Relaxed structures: R-3m PdCoO2(01-15) on P63/mmc Ti2AlC(0001)

3 cells of PdCoO2(01-15) on 7 of Ti2AlC(0001), with [3-411] along [5-4-10]; the film is strained by −2.6% and −4.5% in the plane and +3.4% along its normal. The learned potential PET-MAD placed the film on the substrate, for up to three pairs of terminations. DFT then relaxed up to 6 Å on each side of the interface, with the rest of the substrate held and the rest of the film rigid, and the same atoms of each slab alone.

The strained slab of R-3m PdCoO2(01-15) alone (18 Co, 36 O and 18 Pd atoms), relaxed in r2SCAN+rVV10:
72
Lattice="-1.526 7.9293 0 -6.104 -5.2862 0 0 0 25.6" pbc="T T F"
O -2.188 -1.344 7.124
O -4.732 -0.463 7.124
O -1.171 5.705 7.124
Co -3.067 0.23 7.358
Co -5.611 1.111 7.358
Co -2.05 7.278 7.358
O -1.375 1.003 7.454
O -3.918 1.884 7.454
O -6.462 2.765 7.454
Pd -5.231 -1.904 8.347
Pd -1.67 4.263 8.347
Pd -4.213 5.144 8.347
O -3.027 0.344 9.189
O -5.571 1.225 9.189
O -2.01 7.392 9.189
Co -1.342 1.098 9.326
Co -3.885 1.98 9.326
Co -6.428 2.861 9.326
O -5.759 -3.43 9.519
O -2.198 2.737 9.519
O -4.742 3.618 9.519
Pd -3.539 -1.135 10.393
Pd -6.082 -0.254 10.393
Pd -2.522 5.913 10.393
O -1.321 1.156 11.242
O -3.864 2.037 11.242
O -6.407 2.918 11.242
Co -5.739 -3.377 11.412
Co -2.179 2.79 11.412
Co -4.722 3.671 11.412
O -4.051 -2.615 11.598
O -6.595 -1.734 11.598
O -3.034 4.433 11.598
Pd -1.831 -0.321 12.454
Pd -4.374 0.56 12.454
Pd -6.917 1.441 12.454
O -5.715 -3.311 13.31
O -2.155 2.857 13.31
O -4.698 3.738 13.31
Co -4.029 -2.55 13.494
Co -6.572 -1.669 13.494
Co -3.011 4.499 13.494
O -2.34 -1.791 13.686
O -4.883 -0.91 13.686
O -1.323 5.258 13.686
Pd -0.124 0.496 14.517
Pd -2.667 1.377 14.517
Pd -5.211 2.258 14.517
O -4.007 -2.487 15.385
O -6.551 -1.606 15.385
O -2.99 4.561 15.385
Co -2.321 -1.728 15.588
Co -4.864 -0.847 15.588
Co -1.304 5.32 15.588
O -3.175 -0.087 15.765
O -5.718 0.794 15.765
O -2.158 6.961 15.765
Pd -0.978 2.148 16.549
Pd -3.522 3.029 16.549
Pd -6.065 3.91 16.549
O -2.281 -1.608 17.5
O -4.824 -0.727 17.5
O -1.264 5.44 17.5
Co -3.126 0.067 17.627
Co -5.669 0.948 17.627
Co -2.109 7.116 17.627
O -1.46 0.763 17.877
O -4.003 1.644 17.877
O -6.546 2.525 17.877
Pd -5.392 -2.382 18.513
Pd -1.831 3.786 18.513
Pd -4.375 4.666 18.513

The interface (14 Al, 14 C, 18 Co, 36 O, 18 Pd and 28 Ti atoms), relaxed in r2SCAN+rVV10:
128
Lattice="-1.526 7.9293 0 -6.104 -5.2862 0 0 0 38.4" pbc="T T F"
Al -6.098 -3.526 6.929
Al -4.572 -0.883 6.929
Al -1.52 -0.883 6.929
Al -6.098 1.76 6.929
Al -3.046 1.76 6.929
Al -4.572 4.403 6.929
Al -1.52 4.403 6.929
Ti -6.103 -1.762 9.162
Ti -3.051 -1.763 9.162
Ti -4.577 0.881 9.162
Ti -1.525 0.881 9.162
Ti -6.103 3.524 9.162
Ti -3.051 3.524 9.162
Ti -1.525 6.167 9.162
C -4.577 -2.644 10.325
C -6.103 -0.001 10.325
C -3.051 -0.001 10.325
C -7.629 2.642 10.325
C -4.577 2.642 10.325
C -1.525 2.642 10.325
C -3.051 5.285 10.325
Ti -6.103 -3.525 11.471
Ti -4.577 -0.882 11.471
Ti -1.525 -0.882 11.471
Ti -6.103 1.762 11.471
Ti -3.051 1.762 11.471
Ti -4.577 4.405 11.471
Ti -1.525 4.405 11.471
Al -6.104 -1.762 13.72
Al -3.052 -1.762 13.72
Al -4.578 0.881 13.72
Al -1.526 0.881 13.72
Al -6.104 3.524 13.72
Al -3.052 3.524 13.72
Al -1.526 6.167 13.72
Ti -6.138 -3.52 16.013
Ti -4.581 -0.893 15.964
Ti -1.549 -0.884 15.985
Ti -6.087 1.755 15.953
Ti -3.04 1.76 16.032
Ti -4.564 4.415 15.962
Ti -1.525 4.35 16.002
C -4.599 -2.623 17.118
C -6.09 -0.035 17.096
C -0.018 -0.016 17.083
C -4.57 2.647 17.135
C -3.065 5.272 17.099
C -3.048 0.002 17.169
C -1.532 2.599 17.216
Ti -6.074 3.553 18.195
Ti -1.497 6.149 18.173
Ti -4.622 0.822 18.313
Ti -3.066 3.535 18.34
Ti -6.096 -1.794 18.418
Ti -3.124 -1.718 18.354
Ti -1.532 0.838 18.514
O -4.273 -0.666 19.611
Pd -6.83 2.353 20.118
Pd -2.845 6.006 20.134
Pd -4.772 4.212 20.163
O -6.043 -2.429 20.334
O -1.903 1.004 20.438
Co -5.899 -0.588 20.636
Co -3.763 1.069 20.621
Co -1.744 2.859 20.701
O -5.535 1.13 21.136
O -3.535 2.806 21.143
O -1.573 4.655 21.179
Pd -5.137 -3.577 21.965
Pd -1.045 -0.081 21.999
Pd -3.163 -1.763 22.101
O -5.871 -0.653 22.863
O -3.844 1.095 22.902
O -1.804 2.866 22.869
Co -5.679 1.184 23.01
Co -3.647 2.926 23.008
Co -1.616 4.7 23.019
O -5.543 3.07 23.175
O -3.487 4.797 23.188
O -1.474 6.585 23.185
Pd -4.914 -1.791 24.129
Pd -2.864 -0.026 24.145
Pd -0.827 1.725 24.109
O -5.763 1.255 24.914
O -3.728 3.014 24.918
O -1.689 4.78 24.928
Co -5.574 3.094 25.09
Co -3.535 4.849 25.093
Co -1.502 6.617 25.096
O -5.893 -4.76 25.294
O -3.86 -2.999 25.295
O -1.82 -1.242 25.299
Pd -6.776 -1.685 26.151
Pd -4.741 0.077 26.151
Pd -2.707 1.839 26.151
O -5.621 3.148 27.002
O -3.587 4.91 27.002
O -1.552 6.672 27.002
Co -5.945 -4.703 27.193
Co -3.91 -2.941 27.193
Co -1.875 -1.179 27.193
O -5.753 -2.866 27.366
O -3.719 -1.104 27.366
O -1.684 0.658 27.366
Pd -6.636 0.207 28.213
Pd -4.601 1.969 28.213
Pd -2.566 3.731 28.213
O -5.987 -4.654 29.093
O -3.952 -2.892 29.093
O -1.918 -1.13 29.093
Co -5.801 -2.815 29.282
Co -3.766 -1.053 29.282
Co -1.731 0.709 29.282
O -5.606 -0.981 29.422
O -3.571 0.781 29.422
O -1.536 2.543 29.422
Pd -6.455 2.053 30.265
Pd -4.421 3.815 30.265
Pd -2.386 5.577 30.265
O -5.883 -2.721 31.157
O -3.849 -0.959 31.157
Co -5.701 -0.877 31.249
O -1.814 0.803 31.157
Co -3.666 0.885 31.249
Co -1.632 2.647 31.249
O -5.468 0.912 31.511
O -3.433 2.674 31.511
O -1.398 4.436 31.511

The strained slab of R-3m PdCoO2(01-15) alone (18 Co, 36 O and 18 Pd atoms), relaxed in r2SCAN+rVV10:
72
Lattice="-1.526 7.9293 0 -6.104 -5.2862 0 0 0 25.6" pbc="T T F"
Pd -6.859 2.384 7.056
Pd -4.825 4.146 7.056
Pd -2.79 5.908 7.056
O -6.111 -2.571 7.738
O -4.077 -0.809 7.738
O -2.042 0.953 7.738
Co -5.877 -0.786 7.988
Co -3.843 0.976 7.988
Co -1.808 2.738 7.988
O -5.712 1.079 8.107
O -3.677 2.841 8.107
O -1.643 4.603 8.107
Pd -5.14 -3.7 9.024
Pd -3.106 -1.938 9.024
Pd -1.071 -0.176 9.024
O -5.984 -0.667 9.849
O -3.949 1.095 9.849
O -1.914 2.857 9.849
Co -5.796 1.171 10.019
Co -3.761 2.934 10.019
Co -1.726 4.696 10.019
O -5.612 3.015 10.211
O -3.577 4.777 10.211
O -1.542 6.539 10.211
Pd -4.965 -1.845 11.072
Pd -2.93 -0.083 11.072
Pd -0.896 1.679 11.072
O -5.842 1.224 11.924
O -3.807 2.986 11.924
O -1.772 4.749 11.924
Co -5.655 3.064 12.105
Co -3.62 4.826 12.105
Co -1.585 6.588 12.105
O -5.978 -4.786 12.288
O -3.943 -3.024 12.288
O -1.909 -1.262 12.288
Pd -4.82 0.045 13.153
Pd -2.785 1.807 13.153
Pd -0.751 3.569 13.153
O -5.7 3.117 14.003
O -3.666 4.879 14.003
O -1.631 6.641 14.003
Co -6.024 -4.734 14.194
Co -3.989 -2.972 14.194
Co -1.954 -1.21 14.194
O -5.832 -2.898 14.367
O -3.798 -1.135 14.367
O -1.763 0.627 14.367
Pd -6.715 0.175 15.214
Pd -4.68 1.937 15.214
Pd -2.645 3.7 15.214
O -6.066 -4.686 16.094
O -4.032 -2.924 16.094
O -1.997 -1.162 16.094
Co -5.88 -2.847 16.284
Co -3.845 -1.085 16.284
Co -1.81 0.677 16.284
O -5.685 -1.013 16.424
O -3.65 0.749 16.424
O -1.615 2.511 16.424
Pd -6.534 2.021 17.266
Pd -4.5 3.783 17.266
Pd -2.465 5.546 17.266
O -5.962 -2.752 18.159
O -3.928 -0.99 18.159
O -1.893 0.772 18.159
Co -5.78 -0.909 18.25
Co -3.745 0.853 18.25
Co -1.711 2.615 18.25
O -5.547 0.88 18.512
O -3.512 2.642 18.512
O -1.477 4.404 18.512

The interface (14 Al, 14 C, 18 Co, 36 O, 18 Pd and 28 Ti atoms), relaxed in r2SCAN+rVV10:
128
Lattice="-1.526 7.9293 0 -6.104 -5.2862 0 0 0 38.4" pbc="T T F"
Ti -6.103 -3.527 7.057
Ti -4.577 -0.884 7.057
Ti -1.525 -0.884 7.057
Ti -6.103 1.76 7.057
Ti -3.051 1.76 7.057
Ti -4.577 4.403 7.057
Ti -1.525 4.403 7.057
C -4.576 -2.646 8.207
C -6.102 -0.003 8.207
C -3.05 -0.003 8.207
C -7.628 2.64 8.207
C -4.576 2.64 8.207
C -1.524 2.64 8.207
C -3.05 5.283 8.207
Ti -6.101 -1.765 9.355
Ti -3.049 -1.765 9.355
Ti -4.575 0.878 9.355
Ti -1.523 0.878 9.355
Ti -6.101 3.522 9.355
Ti -3.049 3.522 9.355
Ti -1.523 6.165 9.355
Al -6.104 -3.524 11.614
Al -4.578 -0.881 11.614
Al -1.526 -0.881 11.614
Al -6.104 1.762 11.614
Al -3.052 1.762 11.614
Al -4.578 4.405 11.614
Al -1.526 4.405 11.614
Ti -6.086 -1.756 13.873
Ti -3.068 -1.748 13.95
Ti -4.554 0.889 13.892
Ti -1.545 0.863 13.892
Ti -6.111 3.552 13.892
Ti -3.069 3.552 13.873
Ti -1.549 6.192 13.882
C -6.099 0.018 14.976
C -0.028 0.005 15.047
C -4.569 2.668 15.023
C -1.542 2.652 14.974
C -4.582 -2.627 15.092
C -3.06 -0.009 15.108
C -3.069 5.304 15.077
Ti -6.168 -3.502 16.149
Ti -6.095 1.78 16.119
Ti -1.508 4.405 16.092
Ti -3.018 1.784 16.17
Ti -1.523 -0.895 16.291
Ti -4.651 -0.834 16.255
Ti -4.566 4.382 16.262
Al -6.321 3.669 18.148
Al -6.837 0.386 18.304
Al -4.481 1.56 18.437
Al -2.701 3.596 18.394
Al -6.245 -2.118 18.617
Al -3.454 -1.488 18.779
Al -1.31 0.549 18.784
Pd -2.754 5.973 19.6
Pd -4.672 4.118 19.744
Pd -6.769 2.283 19.902
O -5.98 -2.495 20.411
O -3.924 -0.796 20.42
O -1.883 1.005 20.443
Co -5.806 -0.65 20.706
Co -3.743 1.077 20.707
Co -1.739 2.88 20.683
O -1.544 4.704 21.014
O -5.533 1.118 21.097
O -3.548 2.881 21.066
Pd -4.976 -3.675 21.817
Pd -2.94 -1.93 21.832
Pd -0.926 -0.155 21.861
O -5.808 -0.672 22.721
O -1.732 2.863 22.725
O -3.761 1.091 22.771
Co -5.605 1.166 22.927
Co -3.578 2.931 22.913
Co -1.555 4.703 22.887
O -5.453 3.038 23.076
O -3.418 4.798 23.074
O -1.383 6.563 23.078
Pd -4.804 -1.829 23.95
Pd -2.769 -0.062 23.985
Pd -0.734 1.706 23.96
O -5.68 1.242 24.822
O -3.643 3.003 24.815
O -1.604 4.76 24.802
Co -5.491 3.082 24.982
Co -3.453 4.84 24.98
Co -1.42 6.601 24.982
O -5.813 -4.774 25.17
O -3.775 -3.01 25.168
O -1.737 -1.255 25.174
Pd -6.688 -1.704 26.03
Pd -4.653 0.058 26.03
Pd -2.618 1.82 26.03
O -5.533 3.13 26.88
O -3.498 4.892 26.88
O -1.464 6.654 26.88
Co -5.856 -4.721 27.071
Co -3.822 -2.959 27.071
Co -1.787 -1.197 27.071
O -5.665 -2.884 27.244
O -3.63 -1.122 27.244
O -1.596 0.64 27.244
Pd -6.548 0.189 28.091
Pd -4.513 1.951 28.091
Pd -2.478 3.713 28.091
O -5.899 -4.673 28.971
O -3.864 -2.91 28.971
O -1.83 -1.148 28.971
Co -5.712 -2.834 29.161
Co -3.678 -1.071 29.161
Co -1.643 0.691 29.161
O -5.517 -0.999 29.301
O -3.483 0.763 29.301
O -1.448 2.525 29.301
Pd -6.367 2.035 30.143
Pd -4.332 3.797 30.143
Pd -2.298 5.559 30.143
O -5.795 -2.739 31.036
O -3.76 -0.977 31.036
O -1.726 0.785 31.036
Co -5.613 -0.896 31.128
Co -3.578 0.866 31.128
Co -1.544 2.628 31.128
O -5.379 0.894 31.39
O -3.345 2.656 31.39
O -1.31 4.418 31.39
